Relaxed structures from a DFT study of CO on N's site in free-standing monolayer h-BN

They can include metastable forms and reference structures, such as a clean host or a free molecule. Learned potentials proposed many of the starting structures, and made any amorphous part.

A slab (B81CN80O, charge +1, net moment 2 μB), relaxed in r2SCAN+rVV10:
163
Lattice="22.4948 0 0 -11.2474 19.4811 0 0 0 16" pbc="T T F"
N 12.497 5.772 6.848
N 13.746 7.937 6.848
B 7.499 0.001 6.9
B 10 -0.001 6.871
B 12.499 -0.001 6.912
N 7.5 1.444 6.915
N 9.999 1.443 6.865
N 12.498 1.442 6.884
B 8.749 2.165 6.889
B 11.248 2.165 6.863
B 13.747 2.163 6.907
N 8.747 3.609 6.901
N 11.247 3.608 6.854
N 13.747 3.607 6.876
B 9.998 4.329 6.877
B 12.495 4.329 6.855
B 14.995 4.331 6.905
N 9.997 5.773 6.888
N 14.997 5.772 6.875
B 8.747 6.494 6.94
B 11.246 6.495 6.868
B 13.747 6.494 6.852
B 16.244 6.494 6.905
N 11.246 7.937 6.882
N 16.247 7.937 6.876
B -4.998 8.659 6.907
B 9.998 8.658 6.929
B 12.495 8.658 6.868
B 14.996 8.66 6.855
N -4.998 10.101 6.884
N 12.496 10.102 6.888
N 14.996 10.101 6.854
B -6.249 10.822 6.863
B -3.747 10.822 6.912
B 11.246 10.824 6.939
B 13.747 10.823 6.877
N -6.248 12.265 6.865
N -3.747 12.264 6.89
N 13.745 12.266 6.901
B -7.498 12.986 6.889
B -4.997 12.986 6.872
B -2.499 12.986 6.912
N -7.498 14.428 6.915
N -4.998 14.43 6.872
N -2.498 14.429 6.892
B -6.249 15.15 6.9
B -3.748 15.152 6.876
B -1.247 15.151 6.911
N -6.25 16.595 6.928
N -3.749 16.595 6.876
N -1.248 16.594 6.892
B -4.998 17.316 6.908
B -2.499 17.316 6.876
B 0.002 17.317 6.912
N -4.999 18.76 6.928
N -2.499 18.76 6.872
N 0.002 18.759 6.89
B 5.002 0.001 7.02
B 14.999 0 7.02
N 14.995 1.442 6.974
B 6.256 2.167 6.991
B 16.238 2.165 7.031
N 6.249 3.61 7.021
N 16.244 3.608 6.983
B 7.498 4.331 6.964
N 7.498 5.773 6.983
N 17.495 5.774 6.983
B -3.754 6.501 7.031
N -3.749 7.938 6.974
N 8.747 7.937 6.958
B -2.499 8.656 7.02
B 7.498 8.66 7.012
N -2.497 10.098 6.971
N 7.498 10.101 7.03
N 9.997 10.102 6.958
B -1.247 10.821 7
B 8.747 10.822 7.012
N -1.248 12.264 6.96
N 1.25 12.265 7.032
N 11.246 12.266 6.983
B 0.001 12.987 6.983
B 2.501 12.987 7.047
B 12.495 12.986 6.964
N 0.002 14.429 6.955
N 2.501 14.43 7.032
N 12.495 14.429 7.021
B 13.749 15.145 6.991
B 1.251 15.151 6.983
N 1.252 16.595 6.96
B -7.497 17.313 7.02
B 2.502 17.315 7
N 2.503 18.759 6.971
N 5.008 1.445 7.051
B 5.002 4.331 7.129
B 17.49 4.333 7.054
N 5 5.774 7.128
B 6.25 6.494 7.053
N -1.249 7.933 7.123
N 3.749 7.937 7.146
N 6.249 7.937 7.054
B 0.001 8.658 7.133
B 4.999 8.658 7.094
N 0 10.099 7.067
N 2.499 10.1 7.103
N 4.999 10.101 7.082
B 1.249 10.821 7.069
B 3.749 10.823 7.086
B 6.249 10.822 7.064
N 3.75 12.266 7.073
N 6.249 12.266 7.082
N 8.748 12.266 7.054
B 4.998 12.987 7.086
B 7.498 12.988 7.094
B 9.998 12.985 7.053
N 5 14.432 7.103
N 7.498 14.43 7.146
N 9.997 14.428 7.128
B 11.247 15.148 7.129
B 3.75 15.153 7.069
N -8.745 16.586 7.051
N 3.752 16.596 7.067
B 4.999 17.316 7.133
N -7.497 18.759 7.096
N 5.002 18.761 7.123
B 17.496 -0.001 7.224
N 17.484 1.443 7.163
B 3.774 2.168 7.21
N 18.732 3.616 7.223
N -2.506 5.782 7.163
B -1.249 6.494 7.224
B 3.752 6.496 7.189
N 1.248 7.933 7.195
B 2.5 8.657 7.15
B 8.747 15.148 7.189
B 6.25 15.153 7.15
N 6.251 16.598 7.195
B 12.506 17.293 7.21
B 18.711 2.173 7.313
N 3.755 3.611 7.251
B 19.971 4.355 7.313
N 2.503 5.776 7.3
B 1.249 6.493 7.295
N 8.747 16.591 7.3
N 11.247 16.589 7.251
B 7.499 17.318 7.295
B -8.73 19.47 7.3
N 2.539 1.442 7.38
B 2.511 4.338 7.387
N -0.003 5.766 7.369
B 9.996 17.302 7.387
N -9.977 18.726 7.379
N 7.502 18.765 7.369
B 19.987 0.002 7.573
N 19.933 1.461 7.624
N 1.267 3.619 7.614
N -1.296 3.653 7.624
B -0.006 4.336 7.573
N 9.996 18.739 7.614
B 1.366 2.188 7.739
B 11.286 19.368 7.739
B 20.995 2.309 8.085
C 0.215 1.319 8.282
O -0.697 1.845 9.152

A slab (B81CN80O, charge +1), relaxed in HSE06:
163
Lattice="22.4557 0 0 -11.2278 19.4472 0 0 0 16" pbc="T T F"
B 9.984 0.001 6.935
N 9.983 1.441 6.922
N 12.476 1.441 6.939
B 8.74 2.164 6.943
B 11.229 2.163 6.915
N 8.734 3.604 6.938
N 11.228 3.603 6.899
N 13.721 3.603 6.932
B 9.982 4.325 6.91
B 12.473 4.324 6.901
N 9.979 5.764 6.905
N 12.474 5.763 6.887
N 14.968 5.764 6.932
B 8.734 6.485 6.94
B 11.226 6.484 6.891
B 13.719 6.485 6.897
N 8.731 7.924 6.944
N 11.226 7.924 6.894
N 13.721 7.924 6.888
N 16.216 7.924 6.934
B 9.979 8.644 6.923
B 12.473 8.643 6.892
B 14.967 8.644 6.903
N -4.99 10.083 6.942
N 9.978 10.084 6.944
N 12.473 10.084 6.907
N 14.969 10.083 6.902
B -6.239 10.802 6.918
B 11.226 10.801 6.94
B 13.721 10.801 6.911
N -6.237 12.242 6.924
N -3.741 12.242 6.949
N 13.722 12.243 6.939
B -4.989 12.961 6.937
B 14.972 12.957 6.945
N -4.989 14.404 6.948
N -2.493 18.727 6.947
N 0.002 18.727 6.947
B 7.493 0.001 6.981
B 12.477 0.001 6.965
N 7.492 1.442 6.982
N 14.966 1.442 7.036
B 13.718 2.163 6.964
B 7.491 4.327 6.987
B 14.963 4.326 6.965
N 7.485 5.765 6.983
B 6.242 6.487 7.039
B 16.21 6.487 6.966
N -3.746 7.926 7.038
N 6.237 7.924 7.03
B 7.486 8.645 6.988
B 17.461 8.646 6.966
N -2.495 10.081 7.022
N 7.484 10.084 7.001
B -3.743 10.803 6.967
B -1.247 10.803 7.039
B 6.238 10.804 7.039
B 8.732 10.802 6.987
N -1.247 12.242 7.002
N 1.248 12.243 7.049
N 8.731 12.244 7.028
N 11.226 12.243 6.983
B -2.494 12.963 6.966
B 0.001 12.964 7.014
B 9.978 12.958 7.038
B 12.474 12.957 6.987
N -7.483 14.399 6.983
N -2.494 14.404 6.953
N 0.002 14.404 6.993
N 2.497 14.406 7.049
B -6.235 15.118 6.981
B -3.74 15.123 6.951
B -1.245 15.124 6.965
B 1.249 15.125 7.014
N -6.237 16.564 7.023
N -3.742 16.566 6.959
N -1.246 16.566 6.952
N 1.25 16.567 7.001
B -4.985 17.284 7
B -2.492 17.286 6.95
B 0.002 17.286 6.965
B 2.496 17.287 7.038
N -4.988 18.728 7.023
N 2.498 18.728 7.02
B 5.006 0.001 7.111
B 14.968 0.002 7.074
N 5.01 1.442 7.132
B 6.257 2.167 7.051
B 16.201 2.166 7.101
N 6.241 3.605 7.053
N 16.212 3.604 7.052
B 5.003 4.331 7.139
B 17.446 4.333 7.128
N 4.992 5.766 7.117
N 17.46 5.766 7.053
B 18.7 6.495 7.102
N 3.743 7.924 7.132
B -2.498 8.645 7.076
B 2.495 8.644 7.148
B 4.992 8.646 7.072
N 0 10.08 7.094
N 2.494 10.081 7.103
N 4.99 10.084 7.061
B 1.248 10.804 7.083
B 3.743 10.804 7.077
N 3.743 12.244 7.069
N 6.237 12.245 7.06
B 2.496 12.965 7.056
B 4.99 12.965 7.077
B 7.484 12.961 7.071
N 4.992 14.408 7.102
N 7.484 14.404 7.13
N 9.978 14.402 7.115
N 12.474 14.4 7.052
B 3.743 15.126 7.082
B 6.237 15.125 7.146
B 11.226 15.109 7.137
B 13.728 15.106 7.051
N -8.724 16.548 7.131
N 3.746 16.568 7.093
B -7.478 17.272 7.111
N 17.447 1.445 7.241
N -2.508 5.776 7.243
B 3.75 6.49 7.176
N -1.249 7.92 7.176
N 1.245 7.918 7.208
B -0.001 8.645 7.164
B 8.729 15.115 7.174
N 6.241 16.571 7.206
B 4.988 17.287 7.162
N -7.482 18.725 7.184
N 4.992 18.73 7.173
B 17.453 0.003 7.285
B 3.792 2.173 7.264
N 3.751 3.607 7.263
N 18.692 3.613 7.314
N 2.499 5.768 7.291
B -1.256 6.492 7.288
B 1.249 6.487 7.309
N 8.729 16.56 7.287
N 11.227 16.556 7.261
B 12.49 17.237 7.262
B 7.482 17.283 7.306
N 2.546 1.443 7.421
B 18.657 2.177 7.405
B 2.515 4.343 7.373
B 19.918 4.362 7.406
N -0.007 5.756 7.42
B 9.971 17.258 7.37
N -9.957 18.682 7.42
N 7.487 18.736 7.417
B -8.703 19.43 7.355
B 19.937 -0.002 7.623
N 1.264 3.621 7.594
B -0.01 4.343 7.625
N 9.972 18.702 7.592
N 19.885 1.464 7.741
B 1.387 2.213 7.675
N -1.306 3.655 7.743
B 11.252 19.299 7.675
C 0.217 1.314 8.183
B 20.919 2.327 8.152
O -0.557 1.761 9.113

A slab (B81CN80O, net moment 1 μB), relaxed in HSE06:
163
Lattice="22.4557 0 0 -11.2278 19.4472 0 0 0 16" pbc="T T F"
N 9.98 5.76 6.935
N 12.475 5.76 6.935
B 8.733 6.481 6.925
B 11.228 6.481 6.914
B 13.723 6.481 6.925
N -3.745 7.925 6.918
N -1.248 7.922 6.935
N 1.248 7.922 6.935
N 3.745 7.925 6.918
N 6.238 7.921 6.901
N 8.733 7.921 6.886
N 11.228 7.921 6.88
N 13.723 7.921 6.886
N 16.218 7.921 6.901
B -4.992 8.644 6.893
B -2.496 8.644 6.906
B 0 8.643 6.915
B 2.496 8.643 6.906
B 4.992 8.644 6.893
B 7.486 8.642 6.88
B 9.98 8.642 6.871
B 12.475 8.642 6.871
B 14.97 8.642 6.88
N -4.991 10.084 6.871
N -2.495 10.084 6.878
N 0 10.084 6.882
N 2.495 10.084 6.878
N 4.991 10.084 6.87
N 7.485 10.083 6.861
N 9.98 10.083 6.856
N 12.476 10.083 6.856
N 14.971 10.083 6.862
B -6.238 10.804 6.869
B -3.743 10.805 6.875
B -1.248 10.805 6.88
B 1.248 10.805 6.879
B 3.743 10.805 6.875
B 6.238 10.804 6.868
B 8.733 10.803 6.861
B 11.228 10.803 6.86
B 13.723 10.803 6.862
N -6.237 12.245 6.883
N -3.743 12.246 6.886
N -1.248 12.246 6.886
N 1.248 12.246 6.886
N 3.743 12.246 6.885
N 6.238 12.245 6.883
N 8.732 12.244 6.879
N 11.228 12.244 6.88
N 13.723 12.244 6.879
B -7.485 12.965 6.903
B -4.991 12.967 6.904
B -2.495 12.966 6.901
B 0 12.966 6.899
B 2.496 12.966 6.9
B 4.991 12.967 6.903
B 7.485 12.965 6.903
B 9.98 12.964 6.905
B 12.476 12.964 6.905
N -4.991 14.408 6.95
N -2.496 14.407 6.935
N 0 14.407 6.928
N 2.496 14.407 6.934
N 4.992 14.408 6.949
B -1.248 15.127 6.949
B 1.248 15.127 6.949
B 9.979 -0.001 7.032
B 12.477 -0.001 7.031
N 9.98 1.44 7.029
N 12.476 1.44 7.028
B 8.732 2.16 7.044
B 11.228 2.16 7.013
B 13.724 2.16 7.044
N 8.733 3.6 7.013
N 11.228 3.6 6.987
N 13.723 3.6 7.012
B 7.486 4.32 7.02
B 9.98 4.32 6.976
B 12.476 4.32 6.976
B 14.97 4.32 7.02
N -2.501 5.77 7.048
N 2.501 5.77 7.048
N 4.992 5.761 7.007
N 7.486 5.76 6.963
N 14.97 5.76 6.963
N 17.464 5.761 7.008
B -1.25 6.484 7.022
B 1.25 6.484 7.022
B 3.748 6.486 6.986
B 6.239 6.481 6.954
B 16.217 6.481 6.954
B 18.708 6.487 6.986
N -7.484 14.404 6.96
N 7.484 14.404 6.959
N 9.98 14.403 6.973
N 12.476 14.403 6.973
B -8.73 15.121 7.016
B -6.239 15.128 6.997
B -3.744 15.127 6.97
B 3.744 15.127 6.968
B 6.239 15.128 6.996
B 8.731 15.121 7.015
B 11.228 15.12 7.043
N -3.745 16.567 7.024
N -1.248 16.567 6.986
N 1.248 16.567 6.985
N 3.745 16.567 7.023
B -2.496 17.287 7.021
B 0 17.287 6.997
B 2.497 17.287 7.02
N -2.497 18.727 7.048
N 0 18.727 7.018
N 2.498 18.727 7.047
B 7.482 -0.001 7.098
B 14.974 -0.001 7.096
N 7.485 1.44 7.096
N 14.971 1.44 7.095
B 6.239 2.16 7.145
B 16.217 2.16 7.144
N 6.239 3.6 7.092
N 16.216 3.6 7.092
B 4.993 4.321 7.104
B 17.463 4.321 7.104
N 0 5.764 7.093
N -8.727 16.556 7.139
N -6.24 16.568 7.089
N 6.24 16.568 7.087
N 8.727 16.555 7.138
B -4.992 17.287 7.09
B 4.992 17.287 7.088
N -4.995 18.727 7.146
N 4.995 18.727 7.144
N 3.748 3.603 7.225
N 18.707 3.603 7.225
B 2.51 4.34 7.199
B 19.946 4.34 7.199
N 11.228 16.55 7.21
B -7.486 17.286 7.194
B 7.487 17.286 7.192
B 4.986 -0.002 7.252
B 17.47 -0.002 7.25
N 4.994 1.44 7.254
N 17.462 1.44 7.253
B 0 4.337 7.288
B 9.97 17.257 7.301
B 12.486 17.257 7.301
N -7.492 18.726 7.338
N 7.493 18.726 7.336
B 3.753 2.162 7.354
B 18.703 2.162 7.354
N -1.268 3.635 7.365
N 1.269 3.635 7.365
N 2.517 1.448 7.598
N 19.939 1.448 7.597
N -9.963 18.66 7.622
N 9.963 18.66 7.623
B -8.734 19.435 7.559
B 8.735 19.435 7.559
B 1.324 2.245 7.727
B 21.131 2.245 7.727
B 11.228 19.163 8.095
C 0 1.688 8.255
O 0 0.646 9.144

A slab (B81CN80O, charge -1), relaxed in r2SCAN+rVV10:
163
Lattice="22.4948 0 0 -11.2474 19.4811 0 0 0 16" pbc="T T F"
B -1.249 10.817 6.846
B 1.249 10.817 6.847
N -1.249 12.262 6.837
N 1.25 12.262 6.837
B 0 12.984 6.841
N 9.998 5.774 6.934
N 12.497 5.774 6.935
B 8.747 6.494 6.932
B 11.248 6.496 6.92
B 13.749 6.494 6.933
N -3.749 7.933 6.918
N -1.249 7.929 6.921
N 1.249 7.929 6.921
N 3.749 7.934 6.918
N 6.249 7.936 6.912
N 8.748 7.939 6.903
N 11.248 7.94 6.899
N 13.747 7.939 6.903
N 16.247 7.936 6.912
B 0 8.649 6.896
B -4.996 8.655 6.897
B -2.497 8.65 6.896
B 2.497 8.65 6.896
B 4.997 8.655 6.897
B 7.497 8.66 6.896
B 9.998 8.663 6.894
B 12.498 8.663 6.894
B 14.998 8.66 6.896
N -4.998 10.1 6.867
N -2.498 10.097 6.856
N 0 10.096 6.853
N 2.499 10.097 6.857
N 4.999 10.1 6.868
N 7.498 10.103 6.878
N 9.998 10.106 6.886
N 12.498 10.106 6.886
N 14.997 10.103 6.878
B -6.247 10.825 6.872
B -3.747 10.82 6.856
B 3.748 10.82 6.857
B 6.248 10.825 6.873
B 8.748 10.83 6.886
B 11.248 10.832 6.893
B 13.748 10.83 6.886
N -6.247 12.267 6.877
N -3.748 12.264 6.852
N 3.748 12.264 6.854
N 6.248 12.267 6.878
N 8.748 12.271 6.901
N 11.248 12.273 6.913
N 13.748 12.271 6.9
B -7.497 12.995 6.906
B -4.998 12.989 6.876
B -2.498 12.985 6.85
B 2.499 12.985 6.852
B 4.999 12.989 6.877
B 7.498 12.995 6.907
B 9.998 13.001 6.931
B 12.497 13.001 6.93
N -7.495 14.433 6.947
N -4.996 14.431 6.905
N -2.498 14.428 6.868
N 0 14.427 6.855
N 2.498 14.428 6.87
N 4.997 14.431 6.907
N 7.496 14.433 6.948
B -1.249 15.15 6.873
B 1.25 15.15 6.874
B -3.748 15.152 6.906
B 3.749 15.152 6.908
N -3.745 16.593 6.948
N -1.248 16.593 6.901
N 1.249 16.593 6.902
N 3.746 16.593 6.95
B -2.499 17.315 6.939
B 0 17.315 6.912
B 2.5 17.315 6.941
N 0 18.758 6.936
B 9.998 -0.002 6.957
B 12.498 -0.002 6.958
N 7.504 1.442 7.043
N 9.999 1.442 6.968
N 12.496 1.442 6.969
N 14.992 1.442 7.045
B 8.748 2.163 6.998
B 11.248 2.164 6.962
B 13.748 2.163 6.999
N 8.75 3.608 6.986
N 11.248 3.608 6.956
N 13.746 3.608 6.987
B 7.497 4.327 7.009
B 9.998 4.329 6.957
B 12.498 4.329 6.957
B 14.999 4.327 7.011
N -2.502 5.769 7.044
N 2.502 5.769 7.043
N 5.001 5.77 7.013
N 7.5 5.773 6.966
N 14.996 5.773 6.968
N 17.495 5.77 7.014
B -3.746 6.487 6.99
B -1.247 6.48 7.01
B 1.248 6.48 7.01
B 3.747 6.487 6.989
B 6.246 6.491 6.962
B 16.25 6.491 6.963
N 9.997 14.438 6.986
N 12.498 14.438 6.985
B -8.746 15.165 7.005
B -6.248 15.158 6.957
B 6.249 15.158 6.959
B 8.747 15.165 7.007
B 11.248 15.174 7.044
N -6.243 16.596 7.025
N 6.244 16.596 7.027
B -4.998 17.317 7.017
B 4.998 17.317 7.02
N -2.497 18.758 6.969
N 2.497 18.758 6.971
B -3.749 19.479 7.029
B 3.75 19.479 7.032
B 6.25 2.161 7.112
B 16.246 2.161 7.114
N 6.254 3.607 7.081
N 16.242 3.607 7.083
B 4.997 4.324 7.106
B 17.499 4.324 7.107
N 0 5.762 7.073
N -8.739 16.596 7.095
N 8.74 16.596 7.096
B -7.497 17.324 7.125
B 7.498 17.324 7.127
N -4.992 18.757 7.074
N 4.993 18.757 7.077
N 5.013 1.442 7.214
N 17.483 1.442 7.216
N 3.759 3.608 7.227
N 18.737 3.608 7.228
B -2.498 4.323 7.189
B 2.499 4.323 7.189
N 11.248 16.601 7.167
B -9.989 17.335 7.226
B 9.99 17.335 7.227
B -6.247 19.478 7.188
B 6.248 19.478 7.19
B 3.758 2.159 7.34
B 18.738 2.159 7.341
N -1.263 3.614 7.326
N 1.264 3.614 7.326
B 0 4.312 7.253
N -7.487 18.759 7.251
N 7.488 18.759 7.253
N -9.972 18.739 7.435
N 9.973 18.739 7.435
B -8.749 19.477 7.447
B 8.75 19.477 7.448
N 2.538 1.448 7.568
N 19.957 1.448 7.569
B 1.294 2.196 7.711
B 21.202 2.196 7.711
B 11.248 19.389 7.886
C 0.001 1.56 8.141
O 0.001 0.501 9.163

A slab (B81CN80O, charge -1), relaxed in HSE06:
163
Lattice="22.4557 0 0 -11.2278 19.4472 0 0 0 16" pbc="T T F"
B -1.247 10.798 6.847
B 1.247 10.798 6.845
N -1.247 12.241 6.839
N 1.247 12.241 6.837
B 0 12.961 6.843
N -3.742 7.92 6.929
N -1.247 7.915 6.921
N 1.247 7.915 6.921
N 3.743 7.92 6.927
N 6.238 7.923 6.939
N 8.733 7.925 6.947
N 13.723 7.925 6.948
N 16.218 7.923 6.94
B -4.988 8.64 6.916
B -2.493 8.635 6.9
B 0 8.633 6.895
B 2.493 8.635 6.899
B 4.988 8.64 6.913
B 7.484 8.645 6.929
B 9.98 8.648 6.94
B 12.476 8.648 6.941
B 14.972 8.645 6.932
N -4.989 10.082 6.885
N -2.494 10.079 6.861
N 0 10.078 6.851
N 2.494 10.079 6.858
N 4.99 10.082 6.881
N 7.485 10.086 6.907
N 9.98 10.088 6.926
N 12.476 10.088 6.928
N 14.971 10.086 6.911
B -6.236 10.806 6.896
B -3.741 10.801 6.867
B 3.741 10.801 6.862
B 6.237 10.806 6.891
B 8.733 10.811 6.918
B 11.228 10.813 6.931
B 13.723 10.811 6.921
N -6.236 12.246 6.899
N -3.741 12.243 6.864
N 3.742 12.243 6.857
N 6.237 12.246 6.892
N 8.733 12.25 6.926
N 13.724 12.25 6.93
N 11.228 12.251 6.945
B -7.484 12.972 6.93
B -4.989 12.966 6.892
B -2.494 12.962 6.859
B 2.495 12.962 6.853
B 4.99 12.966 6.885
B 7.485 12.972 6.923
N -4.988 14.405 6.921
N -2.494 14.403 6.88
N 0 14.402 6.861
N 2.494 14.403 6.874
N 4.988 14.405 6.912
B -3.742 15.126 6.921
B -1.247 15.124 6.885
B 1.248 15.124 6.882
B 3.742 15.126 6.914
N -1.246 16.564 6.92
N 1.247 16.564 6.917
B 0 17.284 6.933
B 9.98 -0.002 6.991
B 12.476 -0.002 6.988
N 9.982 1.439 7.01
N 12.474 1.439 7.007
B 8.733 2.159 7.038
B 11.228 2.16 7.007
B 13.723 2.159 7.034
N 8.735 3.602 7.031
N 11.228 3.602 7.006
N 13.721 3.602 7.028
B 7.484 4.32 7.047
B 9.98 4.322 7.007
B 12.476 4.322 7.006
B 14.972 4.32 7.044
N -2.497 5.759 7.046
N 2.498 5.759 7.047
N 4.992 5.761 7.032
N 7.486 5.763 7.006
N 9.981 5.764 6.987
N 12.475 5.764 6.987
N 14.97 5.763 7.005
N 17.464 5.761 7.031
B -3.74 6.476 7
B -1.245 6.469 7.011
B 1.245 6.469 7.011
B 3.74 6.476 7
B 6.235 6.48 6.991
B 8.732 6.483 6.979
B 11.228 6.485 6.973
B 13.724 6.483 6.978
B 16.221 6.48 6.99
N 11.228 7.926 6.95
B 9.981 12.978 6.956
B 12.475 12.978 6.959
N -7.482 14.408 6.967
N 7.482 14.408 6.96
N 9.98 14.413 7.005
N 12.476 14.413 7.008
B -8.731 15.138 7.025
B -6.237 15.131 6.975
B 6.237 15.131 6.966
B 8.732 15.138 7.02
N -6.232 16.567 7.042
N -3.739 16.564 6.967
N 3.74 16.564 6.959
N 6.233 16.567 7.033
B -4.989 17.287 7.036
B -2.495 17.285 6.962
B 2.495 17.285 6.956
B 4.989 17.287 7.028
N -2.492 18.725 6.999
N 0 18.725 6.966
N 2.493 18.725 6.993
N 7.491 1.439 7.075
N 14.965 1.439 7.069
B 6.239 2.158 7.136
B 16.217 2.158 7.13
N 6.243 3.601 7.108
N 16.213 3.601 7.104
B 4.988 4.317 7.124
B 17.468 4.317 7.12
N 0 5.751 7.072
B 11.228 15.148 7.063
N -8.724 16.567 7.111
N 8.724 16.567 7.105
B -7.484 17.294 7.139
B 7.484 17.294 7.132
N -4.984 18.725 7.095
N 4.984 18.725 7.086
B -3.742 19.445 7.057
B 3.743 19.445 7.05
N 5.004 1.439 7.228
N 17.452 1.439 7.221
N 3.752 3.602 7.234
N 18.704 3.602 7.23
B 2.494 4.316 7.193
B 19.962 4.316 7.191
N 11.228 16.572 7.182
B -9.972 17.305 7.241
B 9.972 17.305 7.238
B -6.237 19.444 7.202
B 6.237 19.444 7.194
B 3.75 2.155 7.346
B 18.706 2.155 7.341
N -1.261 3.608 7.325
N 1.261 3.608 7.327
B 0 4.305 7.253
N -7.474 18.726 7.261
N 7.475 18.726 7.253
N -9.955 18.706 7.446
N 9.955 18.706 7.443
B 8.735 19.443 7.447
B -8.735 19.443 7.452
N 2.533 1.446 7.566
N 19.923 1.446 7.562
B 1.291 2.192 7.71
B 21.164 2.192 7.708
B 11.227 19.359 7.892
C -0.001 1.555 8.146
O -0.001 0.512 9.163

A slab (B81CN80O, charge -2, net moment 1 μB), relaxed in r2SCAN+rVV10:
163
Lattice="22.4948 0 0 -11.2474 19.4811 0 0 0 16" pbc="T T F"
N 9.998 5.774 6.93
N 12.497 5.774 6.93
B 8.747 6.495 6.928
B 11.248 6.496 6.916
B 13.749 6.495 6.928
N -3.749 7.934 6.918
N -1.249 7.929 6.922
N 1.249 7.929 6.923
N 3.749 7.934 6.919
N 6.249 7.936 6.911
N 8.748 7.939 6.901
N 11.248 7.94 6.896
N 13.747 7.939 6.9
N 16.247 7.936 6.91
B 0 8.649 6.901
B -4.996 8.655 6.897
B -2.497 8.65 6.899
B 2.497 8.65 6.899
B 4.997 8.655 6.898
B 7.497 8.66 6.894
B 9.998 8.663 6.89
B 12.498 8.663 6.89
B 14.998 8.66 6.893
N -4.998 10.1 6.871
N -2.498 10.097 6.865
N 0 10.096 6.864
N 2.499 10.097 6.866
N 4.999 10.1 6.872
N 7.498 10.103 6.878
N 9.998 10.106 6.882
N 12.498 10.106 6.881
N 14.997 10.103 6.877
B -6.247 10.825 6.872
B -3.747 10.82 6.863
B -1.249 10.817 6.858
B 1.249 10.817 6.858
B 3.748 10.82 6.864
B 6.248 10.825 6.874
B 8.748 10.83 6.882
B 11.248 10.832 6.886
B 13.748 10.83 6.881
N -6.247 12.267 6.877
N -3.748 12.264 6.861
N -1.249 12.262 6.852
N 1.25 12.262 6.852
N 3.748 12.264 6.863
N 6.248 12.267 6.879
N 8.748 12.271 6.894
N 11.248 12.273 6.904
N 13.748 12.271 6.893
B -7.497 12.994 6.9
B -4.998 12.989 6.879
B -2.498 12.985 6.862
B 0 12.984 6.856
B 2.499 12.985 6.863
B 4.998 12.989 6.88
B 7.498 12.994 6.901
B 9.998 13.001 6.92
B 12.497 13.001 6.92
N -7.495 14.433 6.938
N -4.996 14.43 6.906
N -2.498 14.428 6.879
N 0 14.427 6.869
N 2.498 14.428 6.88
N 4.997 14.43 6.907
N 7.496 14.433 6.939
B -1.249 15.15 6.884
B 1.25 15.15 6.885
B -3.748 15.152 6.91
B 3.749 15.152 6.911
N -3.745 16.593 6.948
N -1.248 16.592 6.909
N 1.249 16.592 6.909
N 3.746 16.593 6.949
B -2.499 17.315 6.941
B 0 17.315 6.917
B 2.499 17.315 6.942
N 0 18.758 6.937
B 9.998 -0.002 6.955
B 12.498 -0.002 6.955
N 7.504 1.442 7.035
N 9.999 1.442 6.964
N 12.496 1.442 6.964
N 14.992 1.442 7.035
B 8.748 2.163 6.991
B 11.248 2.164 6.957
B 13.747 2.163 6.991
N 8.75 3.608 6.98
N 11.248 3.608 6.95
N 13.745 3.608 6.979
B 7.497 4.328 7.002
B 9.998 4.329 6.951
B 12.498 4.329 6.951
B 14.998 4.328 7.002
N -2.502 5.769 7.035
N 2.502 5.769 7.036
N 5.001 5.77 7.007
N 7.5 5.773 6.961
N 14.996 5.773 6.961
N 17.495 5.77 7.006
B -3.746 6.487 6.984
B -1.247 6.48 7.005
B 1.248 6.48 7.005
B 3.747 6.487 6.984
B 6.246 6.491 6.957
B 16.249 6.491 6.956
N 9.997 14.439 6.971
N 12.498 14.439 6.971
B -8.746 15.165 6.992
B -6.248 15.158 6.95
B 6.248 15.158 6.952
B 8.747 15.165 6.992
B 11.248 15.175 7.027
N -6.243 16.596 7.015
N 6.244 16.596 7.016
B -4.997 17.317 7.011
B 4.998 17.317 7.012
N -2.497 18.758 6.968
N 2.497 18.758 6.968
B -3.749 19.479 7.023
B 3.75 19.479 7.023
B 6.25 2.162 7.1
B 16.246 2.162 7.101
N 6.254 3.607 7.071
N 16.242 3.607 7.07
B 4.997 4.324 7.096
B 17.499 4.324 7.095
N 0 5.762 7.065
N -8.739 16.597 7.078
N 8.74 16.597 7.079
N 11.248 16.601 7.148
B -7.497 17.324 7.11
B 7.498 17.324 7.111
N -4.992 18.758 7.065
N 4.993 18.758 7.066
N 5.013 1.442 7.2
N 17.483 1.442 7.2
N 3.759 3.608 7.213
N 18.737 3.608 7.213
B 0 4.312 7.241
B 2.499 4.323 7.177
B 19.997 4.323 7.177
B -9.989 17.336 7.207
B 9.99 17.335 7.208
N -7.487 18.759 7.235
N 7.488 18.759 7.235
B -6.247 19.478 7.174
B 6.248 19.478 7.175
B 3.758 2.159 7.325
B 18.738 2.159 7.325
N -1.263 3.614 7.312
N 1.264 3.614 7.312
N -9.972 18.74 7.416
N 9.973 18.74 7.417
B -8.749 19.477 7.429
B 8.75 19.477 7.429
N 2.538 1.448 7.551
N 19.957 1.448 7.551
B 1.294 2.195 7.696
B 21.202 2.195 7.696
B 11.248 19.389 7.869
C 0 1.56 8.127
O 0 0.499 9.148
